Relaxed crystal structures

Co3Ge4 (C2/m), relaxed in r2SCAN:
{"group": "C2/m", "cell": {"a": 11.307, "b": 3.706, "c": 4.836, "beta": 104.19}, "sites": [["Co", "2a", 0, 0, 0], ["Co", "4i", 0.2164, 0, 0.3502], ["Ge", "4i", 0.1747, 0, 0.8329], ["Ge", "4i", 0.4401, 0, 0.6884]]}

Mn3Co4Ge6 (Cmm2), relaxed in r2SCAN:
{"group": "Cmm2", "cell": {"a": 5.066, "b": 8.681, "c": 7.846}, "sites": [["Mn", "2a", 0, 0, 0], ["Mn", "4c", 0.25, 0.25, 0.2398], ["Co", "2b", 0, 0.5, 0.2371], ["Co", "2b", 0, 0.5, 0.7399], ["Co", "4c", 0.25, 0.25, 0.7391], ["Ge", "2a", 0, 0, 0.3331], ["Ge", "2a", 0, 0, 0.6637], ["Ge", "4e", 0, 0.3346, 0.5011], ["Ge", "4e", 0, 0.3323, 0.9791]]}

YCuGe (P63/mmc), relaxed in r2SCAN:
{"group": "P6_3/mmc", "cell": {"a": 4.18, "c": 7.585}, "sites": [["Y", "2a", 0, 0, 0], ["Cu", "2c", "1/3", "2/3", 0.25], ["Ge", "2d", "1/3", "2/3", 0.75]]}
